Relaxed point defects in Ge4SeS3 (P-1)

Each is one defect in a periodic cell, named by the atoms that it adds and removes. Nearby atoms may have rearranged, and its site needn't be the most stable one. Unless it was free, the lattice is the bulk crystal's, which may come from another functional.

Sb in place of one Se atom (Ge72S54SbSe17, atomic moments summing to 0.6 μB), relaxed in r2SCAN+rVV10:
144
Lattice="6.8565 8.5384 -10.6589 6.9369 8.5084 10.6612 10.3803 -8.414 -10.661" pbc="T T T"
Sb 17.745 0.882 -17.591
Ge 14.624 1.13 -17.521
Ge 14.253 -0.91 -14.647
Ge 16.472 1.871 -14.582
Ge 13.09 4.735 -14.639
Ge 18.854 4.776 -14.642
Se 14.389 -3.433 -14.403
Se 13.228 2.215 -14.414
S 16.621 -0.538 -14.317
S 15.454 5.1 -14.334
S 21.22 5.144 -14.33
S 11.46 -3.404 -12.272
S 13.751 -0.593 -12.289
S 10.31 2.242 -12.25
S 12.584 5.052 -12.275
S 18.355 5.096 -12.283
S 16.071 2.27 -12.224
Ge 11.362 -0.986 -11.984
Ge 10.195 4.662 -11.969
Ge 15.967 4.696 -11.976
Ge 13.692 1.826 -11.928
Ge 12.521 7.471 -11.911
Ge 18.288 7.514 -11.927
Ge 10.399 -7.27 -9.566
Ge 12.836 -4.487 -9.411
Ge 9.321 -1.687 -9.433
Ge 15.088 -1.627 -9.445
Ge 11.63 1.152 -9.38
Ge 17.394 1.181 -9.386
Ge 8.13 3.982 -9.417
Ge 13.886 4.017 -9.441
Ge 19.654 4.025 -9.444
Ge 16.211 6.825 -9.383
Ge 21.98 6.823 -9.41
Ge 10.434 6.804 -9.319
S 10.41 -4.86 -9.19
S 21.848 9.275 -9.215
S 12.718 -2.073 -9.122
S 9.248 0.732 -9.081
S 15.011 0.786 -9.084
S 11.521 3.572 -9.093
S 17.287 3.597 -9.106
S 13.822 6.431 -9.069
S 19.594 6.443 -9.097
S 16.134 9.244 -9.11
S 8.056 6.387 -8.994
S 10.36 9.224 -9.037
S 7.619 -5.019 -7.042
Se 9.807 -2.094 -6.952
S 6.389 0.671 -7.024
S 12.147 0.725 -7.024
Se 14.376 3.621 -6.956
Se 20.136 3.624 -6.959
S 5.129 6.315 -7.037
S 10.97 6.375 -6.983
S 16.739 6.408 -7.03
Se 8.622 3.544 -6.944
Se 13.242 9.27 -6.922
Se 18.997 9.289 -6.949
Ge 9.974 -4.653 -6.835
Ge 6.537 -1.727 -6.734
Ge 12.305 -1.683 -6.746
Ge 8.761 1.032 -6.718
Ge 14.511 1.099 -6.717
Ge 5.315 3.93 -6.734
Ge 11.123 3.962 -6.722
Ge 16.882 4.008 -6.736
Ge 13.344 6.747 -6.7
Ge 19.108 6.771 -6.723
Ge 15.758 9.636 -6.739
Ge 10.016 9.71 -6.66
Ge 7.481 6.627 -6.618
Ge 8.441 -1.034 -3.961
Ge 14.214 -0.99 -3.97
Ge 5.046 1.849 -3.971
Ge 10.795 1.885 -3.988
Ge 16.591 1.921 -4.017
Ge 7.262 4.615 -3.961
Ge 13.027 4.671 -3.976
Ge 18.814 4.689 -3.968
Ge 9.648 7.534 -3.987
Ge 15.41 7.589 -3.988
Ge 11.871 10.323 -3.953
Ge 17.647 10.346 -3.96
Ge 14.244 13.226 -3.971
Se 10.948 -0.639 -3.752
Se 9.774 5.009 -3.751
Se 15.541 5.064 -3.775
Se 5.183 -0.673 -3.74
Se 16.725 -0.598 -3.738
S 7.412 2.203 -3.662
S 13.164 2.263 -3.703
S 18.951 2.284 -3.659
S 12.013 7.915 -3.677
S 17.781 7.945 -3.679
Se 8.61 10.663 -3.724
Se 14.39 10.707 -3.732
S 16.611 13.591 -3.669
S 16.061 2.263 -1.668
S 2.263 -0.648 -1.582
S 8.036 -0.632 -1.591
S 13.8 -0.577 -1.612
S 4.545 2.167 -1.602
S 10.321 2.201 -1.62
S 6.867 5.028 -1.58
S 12.631 5.066 -1.604
S 9.16 7.846 -1.615
S 14.919 7.887 -1.621
S 11.474 10.714 -1.57
S 13.743 13.546 -1.602
Ge 13.682 1.85 -1.352
Ge 2.154 1.762 -1.303
Ge 7.935 1.79 -1.309
Ge 4.496 4.587 -1.255
Ge 10.259 4.617 -1.266
Ge 16.017 4.675 -1.293
Ge 6.775 7.444 -1.301
Ge 12.532 7.487 -1.323
Ge 11.358 13.135 -1.309
Ge 13.691 15.967 -1.25
Ge 9.107 10.26 -1.239
Ge 14.876 10.307 -1.248
Ge 11.65 1.14 1.225
Ge 10.479 6.788 1.227
Ge 5.871 1.113 1.256
Ge 8.213 3.927 1.285
Ge 13.983 3.958 1.26
Ge 12.805 9.611 1.28
S 5.825 3.538 1.589
S 11.606 3.56 1.583
S 8.11 6.349 1.561
S 13.885 6.365 1.559
S 10.415 9.205 1.58
S 12.691 12.025 1.566
S 8.742 3.508 3.639
S 2.961 3.555 3.624
S 7.546 9.165 3.632
Se 5.196 6.4 3.702
Se 10.964 6.4 3.711
Ge 5.317 3.885 3.947
Ge 7.702 6.766 3.924
Ge 9.911 9.522 3.941
Ge 11.101 3.877 3.95
Ge 9.611 7.455 6.705

Bi in place of one Se atom (BiGe32S24Se7, charge -1), loosely relaxed in r2SCAN+rVV10:
64
Lattice="-11.5448 -0.063 -0.0002 -3.5137 2.8246 -10.6598 -3.4232 -11.3331 -0.0014" pbc="T T T"
Ge -6.825 -7.4 -9.468
Ge -12.563 -7.485 -9.449
Ge -16.027 -4.63 -9.384
Ge -10.247 -4.637 -9.387
Ge -13.76 -1.809 -9.447
Ge -8.011 -1.757 -9.443
Ge -11.464 1.036 -9.358
Ge -5.717 1.074 -9.409
S -9.229 -7.848 -9.156
S -14.937 -7.885 -9.074
S -12.611 -5.074 -9.09
S -6.873 -4.967 -9.122
S -10.372 -2.219 -9.076
S -4.597 -2.166 -9.089
S -13.845 0.574 -9.06
S -8.102 0.656 -9.095
Se -12.095 -7.879 -6.954
S -9.71 -5.092 -7.019
S -15.467 -5.047 -7.025
Se -13.259 -2.248 -6.955
Se -7.55 -2.165 -6.958
S -10.953 0.596 -7.004
S -5.23 0.61 -7.041
Ge -9.583 -7.495 -6.781
Ge -7.358 -4.714 -6.752
Bi -6.415 -7.765 -6.725
Ge -15.25 -7.432 -6.693
Ge -13.12 -4.744 -6.724
Ge -10.786 -1.802 -6.702
Ge -5.075 -1.749 -6.723
Ge -2.85 0.833 -6.687
Ge -8.57 0.945 -6.715
Ge -15.689 -9.539 -3.985
Ge -9.934 -9.516 -3.96
Ge -13.441 -6.811 -3.988
Ge -7.631 -6.793 -4.032
Ge -11.1 -3.887 -3.954
Ge -5.302 -3.84 -3.971
Ge -3.094 -1.084 -3.986
Ge -8.881 -1.12 -3.947
Se -10.936 -6.398 -3.718
Se -5.152 -6.34 -3.67
S -2.937 -3.486 -3.654
Se -12.149 -0.727 -3.717
Se -6.384 -0.711 -3.726
S -13.327 -9.203 -3.638
S -7.569 -9.18 -3.636
S -8.741 -3.51 -3.64
S -10.418 -9.224 -1.592
S -4.683 -9.168 -1.623
S -13.859 -6.401 -1.586
S -8.085 -6.367 -1.581
S -11.602 -3.567 -1.588
S -5.828 -3.524 -1.601
S -9.301 -0.708 -1.571
S -3.53 -0.676 -1.594
Ge -7.06 -9.596 -1.272
Ge -8.206 -3.974 -1.278
Ge -2.432 -3.937 -1.287
Ge -12.825 -9.633 -1.249
Ge -10.444 -6.816 -1.221
Ge -4.688 -6.776 -1.186
Ge -11.668 -1.143 -1.205
Ge -5.89 -1.12 -1.23

Bi in place of one Se atom (BiGe32S24Se7, charge +1), loosely relaxed in r2SCAN+rVV10:
64
Lattice="-11.5448 -0.063 -0.0002 -3.5137 2.8246 -10.6598 -3.4232 -11.3331 -0.0014" pbc="T T T"
Ge -6.805 -7.23 -9.866
Ge -12.507 -7.444 -9.484
Ge -7.983 -1.707 -9.454
Ge -16.046 -4.635 -9.424
Ge -10.261 -4.607 -9.387
Ge -13.751 -1.827 -9.437
Ge -11.42 0.972 -9.407
Ge -5.526 1.014 -9.282
S -14.905 -7.901 -9.244
S -12.643 -5.034 -9.136
S -6.882 -4.927 -9.12
S -10.367 -2.194 -9.1
S -4.581 -2.197 -9.088
S -7.972 0.71 -9.063
S -13.803 0.571 -9.048
S -8.825 -7.934 -8.719
S -15.478 -5.128 -7.083
Ge -15.387 -7.488 -6.976
S -9.801 -4.977 -6.964
Se -13.273 -2.248 -6.953
Se -7.534 -2.151 -6.964
S -5.088 0.462 -6.952
S -10.917 0.604 -7.041
Se -12.302 -7.833 -6.937
Bi -6.69 -7.836 -6.854
Ge -13.124 -4.756 -6.761
Ge -7.419 -4.683 -6.698
Ge -5.031 -1.898 -6.705
Ge -10.776 -1.8 -6.722
Ge -2.734 0.792 -6.66
Ge -8.558 0.969 -6.715
Ge -9.923 -7.24 -6.201
Ge -9.879 -9.563 -3.979
Ge -13.524 -6.824 -3.995
Ge -11.092 -3.854 -3.989
Ge -5.334 -3.83 -3.993
Ge -8.819 -1.15 -3.993
Ge -3.068 -1.081 -3.959
Ge -15.67 -9.59 -3.943
Ge -7.752 -6.734 -3.869
Se -5.248 -6.373 -3.796
S -13.311 -9.22 -3.667
S -7.531 -9.146 -3.653
Se -11.019 -6.39 -3.721
S -8.715 -3.544 -3.655
S -2.962 -3.483 -3.667
Se -12.108 -0.757 -3.696
Se -6.319 -0.735 -3.73
S -10.369 -9.247 -1.604
S -13.933 -6.388 -1.636
S -11.595 -3.597 -1.618
S -5.81 -3.54 -1.606
S -9.241 -0.745 -1.617
S -3.477 -0.661 -1.575
S -4.66 -9.159 -1.546
S -8.09 -6.377 -1.501
Ge -12.756 -9.671 -1.327
Ge -7.067 -9.6 -1.297
Ge -4.754 -6.726 -1.279
Ge -8.196 -3.927 -1.269
Ge -2.452 -3.913 -1.313
Ge -11.607 -1.203 -1.225
Ge -5.844 -1.134 -1.225
Ge -10.439 -6.861 -1.145

Bi in place of one Se atom (BiGe32S24Se7, charge +3), relaxed in r2SCAN+rVV10:
64
Lattice="-11.5448 -0.063 -0.0002 -3.5137 2.8246 -10.6598 -3.4232 -11.3331 -0.0014" pbc="T T T"
Ge -7.015 -7.311 -10.429
Ge -12.597 -7.441 -9.579
Ge -11.386 0.963 -9.458
Ge -13.81 -1.859 -9.413
Ge -7.962 -1.762 -9.429
Ge -5.558 0.989 -9.397
Ge -15.962 -4.811 -9.291
Ge -10.196 -4.606 -9.307
S -14.975 -7.942 -9.194
S -12.636 -5.011 -9.152
S -13.793 0.585 -9.201
S -8.978 -7.916 -9.065
S -10.351 -2.197 -9.103
S -7.967 0.65 -9.091
S -4.609 -2.298 -9.03
S -6.731 -5.402 -8.932
Bi -7.186 -7.431 -7.16
S -10.875 0.578 -7.081
Se -12.341 -7.817 -6.975
S -15.442 -5.246 -6.97
S -4.991 0.648 -7.043
Se -13.285 -2.158 -6.949
Se -7.499 -2.06 -6.901
Ge -2.642 1.115 -6.905
Ge -15.033 -7.629 -6.797
S -9.927 -4.894 -6.808
Ge -13.123 -4.67 -6.711
Ge -10.772 -1.801 -6.729
Ge -4.964 -1.782 -6.664
Ge -8.528 0.956 -6.73
Ge -10.068 -7.117 -5.912
Ge -7.73 -4.357 -5.897
Ge -15.578 -9.64 -4.061
Ge -11.19 -3.879 -4.026
Ge -5.314 -3.845 -4.002
Ge -8.831 -1.069 -4.026
Ge -3.06 -1.057 -4.002
Ge -9.869 -9.556 -3.946
Ge -13.504 -6.865 -3.945
Ge -7.74 -6.735 -3.777
Se -5.243 -6.385 -3.809
Se -12.084 -0.789 -3.769
Se -6.312 -0.731 -3.755
S -13.251 -9.255 -3.664
S -7.512 -9.136 -3.726
S -8.774 -3.506 -3.705
S -2.972 -3.472 -3.707
Se -11.026 -6.4 -3.628
S -4.691 -9.122 -1.649
S -13.914 -6.416 -1.615
S -11.59 -3.667 -1.649
S -5.775 -3.549 -1.63
S -9.214 -0.802 -1.643
S -3.467 -0.651 -1.616
S -10.296 -9.311 -1.541
Ge -7.104 -9.6 -1.364
S -7.999 -6.416 -1.435
Ge -12.696 -9.738 -1.326
Ge -4.74 -6.681 -1.299
Ge -2.442 -3.927 -1.331
Ge -11.586 -1.278 -1.306
Ge -5.83 -1.127 -1.255
Ge -8.112 -3.99 -1.22
Ge -10.297 -6.979 -0.797

Bi in place of one Se atom (BiGe32S24Se7, charge +2, atomic moments summing to 0.7 μB), relaxed in r2SCAN+rVV10:
64
Lattice="-11.5448 -0.063 -0.0002 -3.5137 2.8246 -10.6598 -3.4232 -11.3331 -0.0014" pbc="T T T"
Ge -6.963 -7.245 -10.277
Ge -12.533 -7.469 -9.5
Ge -16.045 -4.738 -9.399
Ge -13.816 -1.82 -9.43
Ge -7.969 -1.753 -9.436
Ge -11.421 0.983 -9.428
Ge -5.553 1.054 -9.371
Ge -10.174 -4.617 -9.302
S -14.941 -7.917 -9.222
S -12.617 -5.029 -9.168
S -10.354 -2.201 -9.11
S -4.623 -2.245 -9.088
S -13.826 0.601 -9.12
S -7.978 0.666 -9.083
S -6.786 -5.214 -9.028
S -8.848 -7.892 -8.899
S -15.479 -5.163 -7.056
S -10.91 0.595 -7.066
Bi -6.759 -7.532 -7.015
Se -13.296 -2.192 -6.967
S -5.079 0.542 -7.018
Se -12.314 -7.819 -6.945
Ge -15.346 -7.541 -6.9
Se -7.526 -2.098 -6.915
S -9.915 -4.934 -6.831
Ge -13.152 -4.711 -6.751
Ge -2.769 0.981 -6.789
Ge -5.006 -1.852 -6.712
Ge -10.79 -1.79 -6.738
Ge -8.548 0.98 -6.729
Ge -10.01 -7.198 -6.016
Ge -7.725 -4.413 -5.937
Ge -15.581 -9.624 -4.028
Ge -9.863 -9.557 -3.957
Ge -13.488 -6.856 -3.996
Ge -11.172 -3.909 -4.034
Ge -5.316 -3.846 -3.993
Ge -8.843 -1.079 -4.023
Ge -3.063 -1.054 -4.007
Ge -7.732 -6.737 -3.822
Se -5.23 -6.386 -3.804
Se -12.096 -0.782 -3.757
Se -6.322 -0.741 -3.753
S -13.253 -9.247 -3.672
S -7.503 -9.138 -3.709
Se -11.005 -6.424 -3.667
S -8.768 -3.513 -3.709
S -2.972 -3.463 -3.706
S -11.589 -3.653 -1.653
S -10.285 -9.319 -1.556
S -4.671 -9.136 -1.609
S -13.892 -6.41 -1.639
S -5.782 -3.546 -1.619
S -9.228 -0.797 -1.637
S -3.48 -0.649 -1.621
S -7.98 -6.419 -1.454
Ge -12.688 -9.728 -1.321
Ge -7.092 -9.599 -1.338
Ge -4.707 -6.703 -1.282
Ge -2.433 -3.934 -1.332
Ge -11.6 -1.254 -1.282
Ge -5.845 -1.123 -1.251
Ge -8.117 -4.007 -1.222
Ge -10.28 -6.988 -0.828

Bi in place of one Se atom (BiGe72S54Se17, atomic moments summing to 0.7 μB), relaxed in r2SCAN+rVV10:
144
Lattice="6.8565 8.5384 -10.6589 6.9369 8.5084 10.6612 10.3803 -8.414 -10.661" pbc="T T T"
Bi 17.78 0.862 -17.565
Ge 14.599 1.144 -17.511
Ge 14.251 -0.907 -14.646
Ge 16.46 1.886 -14.558
Ge 13.089 4.738 -14.641
Ge 18.855 4.778 -14.643
Se 14.39 -3.431 -14.402
Se 13.227 2.217 -14.411
Se 18.985 2.252 -14.379
S 16.616 -0.527 -14.312
S 15.453 5.102 -14.334
S 21.221 5.145 -14.329
S 11.462 -3.404 -12.273
S 13.75 -0.591 -12.286
S 10.31 2.241 -12.25
S 12.586 5.053 -12.275
S 18.354 5.098 -12.282
S 16.066 2.274 -12.207
Ge 11.362 -0.987 -11.985
Ge 10.196 4.661 -11.971
Ge 15.965 4.704 -11.974
Ge 13.685 1.827 -11.923
Ge 12.523 7.472 -11.912
Ge 18.288 7.517 -11.929
Ge 10.378 -7.247 -9.618
Ge 12.835 -4.49 -9.404
Ge 9.321 -1.686 -9.441
Ge 15.091 -1.628 -9.447
Ge 11.63 1.151 -9.38
Ge 17.394 1.182 -9.386
Ge 8.135 3.964 -9.429
Ge 13.889 4.017 -9.443
Ge 19.654 4.029 -9.446
Ge 16.213 6.824 -9.388
Ge 21.979 6.828 -9.411
Ge 10.446 6.792 -9.319
S 10.405 -4.845 -9.182
S 21.837 9.28 -9.212
S 12.722 -2.076 -9.12
S 9.249 0.733 -9.084
S 15.011 0.786 -9.085
S 11.525 3.572 -9.095
S 17.287 3.598 -9.106
S 13.823 6.431 -9.072
S 19.593 6.447 -9.095
S 10.38 9.217 -9.052
S 16.136 9.243 -9.125
S 8.064 6.369 -8.998
S 7.6 -5.001 -7.043
Se 9.807 -2.082 -6.959
S 6.39 0.671 -7.026
S 12.149 0.724 -7.025
Se 8.629 3.53 -6.953
Se 14.376 3.621 -6.958
Se 20.132 3.622 -6.961
S 5.134 6.299 -7.041
S 10.974 6.374 -6.983
S 16.738 6.409 -7.032
Se 18.978 9.296 -6.95
Se 13.262 9.271 -6.93
Ge 9.953 -4.629 -6.821
Ge 15.779 9.631 -6.752
Ge 6.537 -1.726 -6.738
Ge 12.308 -1.684 -6.746
Ge 8.763 1.025 -6.72
Ge 14.513 1.1 -6.719
Ge 5.31 3.92 -6.739
Ge 11.127 3.958 -6.723
Ge 16.882 4.008 -6.737
Ge 13.351 6.748 -6.702
Ge 19.106 6.776 -6.721
Ge 10.118 9.706 -6.677
Ge 7.495 6.54 -6.624
Ge 8.441 -1.032 -3.963
Ge 14.215 -0.99 -3.971
Ge 5.047 1.85 -3.972
Ge 10.795 1.886 -3.991
Ge 16.594 1.92 -4.018
Ge 7.261 4.616 -3.961
Ge 13.03 4.672 -3.98
Ge 18.816 4.691 -3.968
Ge 9.649 7.535 -3.982
Ge 15.411 7.588 -3.992
Ge 11.87 10.324 -3.953
Ge 17.646 10.347 -3.96
Ge 14.245 13.225 -3.973
Se 10.948 -0.638 -3.754
Se 9.774 5.009 -3.753
Se 15.543 5.064 -3.779
Se 5.184 -0.672 -3.738
Se 16.726 -0.597 -3.739
S 7.413 2.203 -3.665
S 13.165 2.263 -3.706
S 18.952 2.284 -3.661
S 12.014 7.917 -3.677
S 17.781 7.945 -3.679
Se 14.389 10.707 -3.735
S 16.613 13.591 -3.669
S 16.057 2.268 -1.668
S 2.266 -0.647 -1.582
S 8.038 -0.63 -1.593
S 13.8 -0.575 -1.614
S 4.546 2.168 -1.603
S 10.321 2.202 -1.623
S 6.866 5.031 -1.58
S 12.632 5.066 -1.608
S 9.16 7.848 -1.612
S 14.919 7.887 -1.625
S 11.473 10.716 -1.57
S 13.745 13.546 -1.602
Ge 13.678 1.852 -1.353
Ge 2.155 1.763 -1.306
Ge 7.935 1.791 -1.312
Ge 4.496 4.588 -1.254
Ge 10.26 4.618 -1.268
Ge 16.017 4.681 -1.295
Ge 6.774 7.447 -1.298
Ge 12.533 7.487 -1.323
Ge 14.875 10.306 -1.25
Ge 11.36 13.136 -1.308
Ge 13.694 15.967 -1.252
Ge 9.107 10.263 -1.236
Ge 5.89 1.111 1.244
Ge 11.651 1.143 1.217
Ge 10.481 6.79 1.225
Ge 8.223 3.928 1.282
Ge 13.981 3.962 1.257
Ge 12.806 9.606 1.278
S 5.839 3.537 1.58
S 11.604 3.565 1.576
S 8.114 6.349 1.559
S 13.884 6.369 1.555
S 10.415 9.205 1.579
S 12.695 12.017 1.562
S 2.991 3.549 3.624
S 8.751 3.504 3.636
S 7.548 9.165 3.632
Se 5.202 6.405 3.699
Se 10.967 6.401 3.709
Ge 5.338 3.894 3.938
Ge 11.106 3.878 3.946
Ge 7.706 6.767 3.922
Ge 9.912 9.522 3.939
Ge 9.613 7.453 6.703

Ag in place of one Ge atom (AgGe31S24Se8, charge -1), loosely relaxed in r2SCAN+rVV10:
64
Lattice="-11.5448 -0.063 -0.0002 -3.5137 2.8246 -10.6598 -3.4232 -11.3331 -0.0014" pbc="T T T"
Ge -6.848 -7.365 -9.52
Ge -12.598 -7.45 -9.444
Ge -16.033 -4.621 -9.369
Ge -10.269 -4.629 -9.385
Ge -13.784 -1.763 -9.408
Ge -8.012 -1.756 -9.432
Ge -11.459 1.024 -9.359
Ge -5.711 1.093 -9.417
S -14.958 -7.895 -9.07
S -9.223 -7.828 -9.109
S -12.656 -5.032 -9.05
S -6.868 -4.964 -9.064
S -10.382 -2.227 -9.069
S -8.094 0.648 -9.051
S -4.606 -2.159 -9.046
S -13.839 0.627 -9.022
Se -12.11 -7.851 -6.96
Se -6.359 -7.775 -7.001
S -15.523 -5.082 -6.999
S -9.745 -5.054 -7.03
S -10.951 0.583 -6.99
S -5.202 0.66 -7.028
Se -13.311 -2.196 -6.912
Se -7.539 -2.152 -6.926
Ge -15.415 -7.474 -6.683
Ge -9.607 -7.456 -6.732
Ge -13.158 -4.717 -6.683
Ge -7.383 -4.68 -6.687
Ge -10.818 -1.804 -6.681
Ge -5.053 -1.72 -6.665
Ge -8.58 0.957 -6.679
Ge -2.858 1.054 -6.638
Ge -10.001 -9.488 -4.03
Ge -13.437 -6.814 -3.965
Ge -7.732 -6.709 -4.04
Ge -5.31 -3.917 -3.965
S -7.706 -9.047 -3.889
Ge -11.103 -3.842 -3.944
Ge -8.849 -1.092 -3.929
Ge -15.671 -9.526 -3.804
Se -10.944 -6.376 -3.752
Ge -3.138 -1.139 -3.811
S -13.278 -9.215 -3.663
Se -5.2 -6.426 -3.738
S -2.938 -3.555 -3.672
Se -12.166 -0.743 -3.681
Se -6.357 -0.692 -3.725
S -8.745 -3.49 -3.643
Ag -6.872 -9.769 -1.654
S -10.37 -9.2 -1.624
S -13.829 -6.397 -1.6
S -8.102 -6.395 -1.631
S -5.863 -3.591 -1.61
S -11.603 -3.549 -1.574
S -9.287 -0.695 -1.564
S -4.451 -9.135 -1.46
S -3.544 -0.932 -1.463
Ge -12.769 -9.603 -1.289
Ge -10.458 -6.814 -1.259
Ge -8.22 -3.994 -1.289
Ge -2.445 -3.94 -1.301
Ge -4.654 -6.814 -1.224
Ge -5.867 -1.182 -1.227
Ge -11.659 -1.138 -1.221

Ag in place of one Ge atom (AgGe31S24Se8, charge +1), relaxed in r2SCAN+rVV10:
64
Lattice="-11.5448 -0.063 -0.0002 -3.5137 2.8246 -10.6598 -3.4232 -11.3331 -0.0014" pbc="T T T"
Ag -7.113 -7.23 -9.987
Ge -16.1 -4.597 -9.417
Ge -13.726 -1.842 -9.397
Ge -7.981 -1.807 -9.371
Ge -5.764 1.107 -9.399
Ge -12.474 -7.554 -9.279
Ge -10.223 -4.694 -9.307
Ge -11.344 0.931 -9.279
S -14.881 -7.988 -9.095
S -9.467 -7.888 -9.099
S -6.888 -4.784 -9.129
S -4.556 -2.133 -9.071
S -13.75 0.538 -9.07
S -12.595 -5.14 -9.03
S -10.344 -2.273 -9.03
S -8.111 0.618 -9.021
Se -6.348 -7.835 -7.426
S -15.533 -5.118 -7.06
S -9.688 -5.105 -6.963
S -5.146 0.651 -7.028
Se -13.275 -2.259 -6.926
Se -7.492 -2.163 -6.869
S -10.915 0.534 -6.906
Se -12.14 -7.89 -6.785
Ge -15.494 -7.513 -6.822
Ge -9.575 -7.507 -6.763
Ge -7.295 -4.726 -6.787
Ge -2.815 1.099 -6.781
Ge -13.174 -4.799 -6.682
Ge -10.767 -1.882 -6.658
Ge -4.988 -1.737 -6.717
Ge -8.539 0.904 -6.644
Ge -15.676 -9.556 -3.994
Ge -5.327 -3.822 -3.978
Ge -8.808 -1.138 -3.982
Ge -9.938 -9.508 -3.947
Ge -13.48 -6.783 -3.943
Ge -7.726 -6.728 -3.929
Ge -11.076 -3.844 -3.934
Ge -3.082 -1.041 -3.948
S -7.571 -9.127 -3.659
Se -10.979 -6.369 -3.695
Se -5.226 -6.343 -3.736
S -2.96 -3.44 -3.678
Se -12.12 -0.729 -3.671
Se -6.322 -0.692 -3.685
S -13.333 -9.186 -3.597
S -8.697 -3.533 -3.631
S -10.437 -9.201 -1.567
S -4.692 -9.137 -1.608
S -8.11 -6.355 -1.572
S -13.905 -6.341 -1.588
S -11.592 -3.512 -1.553
S -5.802 -3.527 -1.606
S -9.21 -0.733 -1.614
S -3.491 -0.653 -1.586
Ge -12.784 -9.675 -1.261
Ge -7.083 -9.565 -1.298
Ge -8.191 -3.936 -1.27
Ge -2.455 -3.853 -1.291
Ge -10.497 -6.79 -1.21
Ge -4.731 -6.71 -1.221
Ge -11.562 -1.126 -1.193
Ge -5.859 -1.124 -1.201

Ag in place of one Ge atom (AgGe31S24Se8, charge -3), relaxed in r2SCAN+rVV10:
64
Lattice="-11.5448 -0.063 -0.0002 -3.5137 2.8246 -10.6598 -3.4232 -11.3331 -0.0014" pbc="T T T"
Ge -12.551 -7.087 -10.158
Ge -10.587 -4.692 -10.227
Ge -13.772 -1.789 -9.351
Ge -8.099 -1.673 -9.402
Ge -6.72 -7.502 -9.3
S -12.767 -4.89 -9.254
Ge -15.98 -4.735 -9.3
Ge -5.658 1.048 -9.281
Ge -11.527 1.165 -9.324
S -15.252 -7.83 -9.08
S -10.422 -1.893 -9.1
S -6.798 -5.082 -9.014
S -4.582 -2.239 -9.019
S -13.893 0.601 -8.98
S -8.048 0.716 -9.004
S -9.123 -7.936 -8.94
S -9.708 -5.097 -7.073
Se -12.126 -7.743 -7.035
S -15.404 -5.106 -6.965
Se -13.246 -2.205 -6.906
Se -7.551 -2.212 -6.915
S -5.182 0.545 -6.918
S -10.999 0.781 -6.949
Se -6.357 -7.862 -6.791
Ge -15.322 -7.55 -6.76
Ge -13.006 -4.775 -6.826
Ge -10.755 -1.651 -6.795
Ge -7.447 -4.741 -6.659
Ge -5.061 -1.853 -6.66
Ge -9.673 -7.401 -6.608
Ge -2.824 0.942 -6.586
Ge -8.622 1.141 -6.642
Ge -7.625 -6.901 -4.159
Ge -13.348 -6.839 -4.089
Ge -9.842 -9.528 -4.02
Ge -11.034 -3.86 -3.991
Ge -5.325 -3.92 -3.96
Ge -15.656 -9.535 -3.921
Ge -8.838 -1.111 -3.93
Ge -3.131 -1.124 -3.865
S -13.236 -9.214 -3.696
S -7.568 -9.177 -3.657
Se -10.87 -6.382 -3.691
Se -5.151 -6.428 -3.724
S -2.955 -3.553 -3.691
Se -12.157 -0.75 -3.732
Se -6.344 -0.719 -3.655
S -8.711 -3.491 -3.558
S -13.785 -6.416 -1.664
S -10.44 -9.177 -1.556
S -4.413 -9.216 -1.584
S -5.797 -3.598 -1.567
S -11.629 -3.542 -1.626
S -9.332 -0.663 -1.57
S -8.107 -6.342 -1.548
S -3.45 -0.899 -1.527
Ge -12.899 -9.587 -1.289
Ge -4.563 -6.888 -1.252
Ge -2.457 -3.944 -1.326
Ge -11.713 -1.128 -1.256
Ge -10.519 -6.768 -1.177
Ge -5.763 -1.2 -1.172
Ge -8.161 -3.949 -1.129
Ag -6.957 -9.651 -1.038

Ag in place of one Ge atom (AgGe31S24Se8, charge -2, atomic moments summing to 0.6 μB), relaxed in r2SCAN+rVV10:
64
Lattice="-11.5448 -0.063 -0.0002 -3.5137 2.8246 -10.6598 -3.4232 -11.3331 -0.0014" pbc="T T T"
Ag -7.002 -7.289 -10.055
Ge -13.771 -1.794 -9.45
Ge -12.555 -7.505 -9.389
Ge -16.132 -4.585 -9.404
Ge -7.972 -1.79 -9.371
Ge -11.43 1.004 -9.363
Ge -5.764 1.158 -9.371
Ge -10.223 -4.681 -9.329
S -14.967 -7.927 -9.096
S -9.418 -7.855 -9.106
S -6.903 -4.821 -9.13
S -4.595 -2.11 -9.073
S -13.814 0.589 -9.083
S -12.613 -5.084 -9.048
S -10.345 -2.259 -9.039
S -8.115 0.627 -9.032
Se -6.38 -7.805 -7.168
S -15.55 -5.082 -7.053
S -9.711 -5.089 -6.998
S -10.959 0.553 -6.979
S -5.187 0.694 -7.018
Se -12.181 -7.882 -6.879
Se -13.281 -2.237 -6.938
Se -7.501 -2.151 -6.884
Ge -9.619 -7.516 -6.769
Ge -7.312 -4.73 -6.793
Ge -15.519 -7.491 -6.717
Ge -13.186 -4.768 -6.702
Ge -10.797 -1.842 -6.679
Ge -5.01 -1.693 -6.697
Ge -8.594 0.937 -6.665
Ge -2.835 1.119 -6.671
Ge -15.661 -9.606 -3.991
Ge -7.694 -6.749 -4.048
Ge -5.297 -3.788 -4
Ge -9.99 -9.485 -3.923
Ge -13.457 -6.919 -3.934
Ge -11.139 -3.925 -3.883
Ge -8.879 -1.134 -3.941
Ge -3.005 -1.066 -3.93
Se -5.193 -6.31 -3.795
Se -6.372 -0.697 -3.755
S -7.586 -9.147 -3.742
Se -10.961 -6.472 -3.724
S -8.748 -3.546 -3.666
S -2.932 -3.466 -3.638
S -13.354 -9.27 -3.474
Se -12.105 -0.732 -3.48
S -4.798 -9.071 -1.678
S -10.314 -9.252 -1.551
S -13.916 -6.411 -1.587
S -8.085 -6.368 -1.643
S -5.839 -3.509 -1.636
S -3.551 -0.622 -1.595
S -11.576 -3.698 -1.542
S -9.144 -0.83 -1.527
Ge -7.171 -9.523 -1.366
Ge -4.773 -6.703 -1.293
Ge -8.213 -3.965 -1.324
Ge -2.394 -3.944 -1.265
Ge -5.91 -1.093 -1.27
Ge -10.445 -6.867 -1.228
Ge -12.833 -9.832 -1.001
Ge -11.454 -1.087 -0.876
